Relaxed structures: Fm-3m Li3Sb(110) on F-43m InSb(110)

1 cell of Li3Sb(110) on 1 of InSb(110), with [1-10] along [1-10]; the film is strained by +0.0% and +0.0% in the plane and +0.1% along its normal. The learned potential PET-MAD placed the film on the substrate, for up to three pairs of terminations. DFT then relaxed up to 6 Å on each side of the interface, with the rest of the substrate held and the rest of the film rigid, and the same atoms of each slab alone.

The interface (10 In, 30 Li and 20 Sb atoms), relaxed in r2SCAN+rVV10:
60
Lattice="4.6157 0 0 0 6.5275 0 0 0 57.6" pbc="T T F"
Sb 0 5.098 6.778
In 2.305 3.734 7.595
In 0.006 6.472 9.279
Sb 2.314 1.583 9.373
In 2.308 3.264 11.648
Sb 0 4.896 11.648
In 0 0 13.956
Sb 2.308 1.632 13.956
In 2.308 3.264 16.263
Sb 0 4.896 16.263
In 0 0 18.571
Sb 2.308 1.632 18.571
In 2.308 3.264 20.879
Sb 0 4.896 20.879
In 0 0 23.187
Sb 2.308 1.632 23.187
In 2.305 3.254 25.492
Sb 4.613 4.877 25.464
In 4.615 0.001 27.729
Sb 2.307 1.755 27.864
Li 0.003 2.124 29.964
Li 2.309 3.638 29.959
Li 2.309 0.173 30.173
Sb 0.001 5.11 30.211
Li 0.002 0.324 32.384
Sb 2.309 1.938 32.373
Li 2.314 5.12 32.411
Li 0.002 3.486 32.462
Li 2.301 0.28 34.703
Li 4.609 1.911 34.703
Li 2.301 3.543 34.703
Sb 4.609 5.175 34.703
Li 4.609 0.28 37.014
Sb 2.301 1.911 37.014
Li 4.609 3.543 37.014
Li 2.301 5.175 37.014
Li 2.301 0.28 39.324
Li 4.609 1.911 39.324
Li 2.301 3.543 39.324
Sb 4.609 5.175 39.324
Li 4.609 0.28 41.634
Sb 2.301 1.911 41.634
Li 4.609 3.543 41.634
Li 2.301 5.175 41.634
Li 2.301 0.28 43.944
Li 4.609 1.911 43.944
Li 2.301 3.543 43.944
Sb 4.609 5.175 43.944
Li 4.609 0.28 46.255
Sb 2.301 1.911 46.255
Li 4.609 3.543 46.255
Li 2.301 5.175 46.255
Li 2.302 0.341 48.521
Li 4.607 1.91 48.538
Li 2.303 3.484 48.519
Sb 4.611 5.177 48.646
Li 2.309 5.173 50.548
Sb 2.307 1.916 50.819
Li 0 0.505 50.875
Li 0 3.319 50.88

The strained slab of Fm-3m Li3Sb(110) alone (30 Li and 10 Sb atoms), relaxed in r2SCAN+rVV10:
40
Lattice="4.6157 0 0 0 6.5275 0 0 0 34.56" pbc="T T F"
Li 2.304 0.055 6.836
Li 2.304 3.763 6.834
Sb 4.612 5.172 6.946
Li 4.612 1.912 7.203
Sb 2.305 1.908 9.105
Li 4.614 0.21 9.235
Li 4.614 3.607 9.237
Li 2.31 5.171 9.168
Li 2.296 0.275 11.508
Li 4.604 1.907 11.508
Li 2.296 3.539 11.508
Sb 4.604 5.17 11.508
Li 4.604 0.275 13.818
Sb 2.296 1.907 13.818
Li 4.604 3.539 13.818
Li 2.296 5.17 13.818
Li 2.296 0.275 16.128
Li 4.604 1.907 16.128
Li 2.296 3.539 16.128
Sb 4.604 5.17 16.128
Li 4.604 0.275 18.438
Sb 2.296 1.907 18.438
Li 4.604 3.539 18.438
Li 2.296 5.17 18.438
Li 2.296 0.275 20.749
Li 4.604 1.907 20.749
Li 2.296 3.539 20.749
Sb 4.604 5.17 20.749
Li 4.604 0.275 23.059
Sb 2.296 1.907 23.059
Li 4.604 3.539 23.059
Li 2.296 5.17 23.059
Li 2.296 0.337 25.325
Li 4.601 1.906 25.342
Li 2.297 3.479 25.324
Sb 4.605 5.173 25.45
Li 2.303 5.168 27.352
Sb 2.301 1.911 27.624
Li 4.61 0.501 27.679
Li 4.61 3.314 27.684
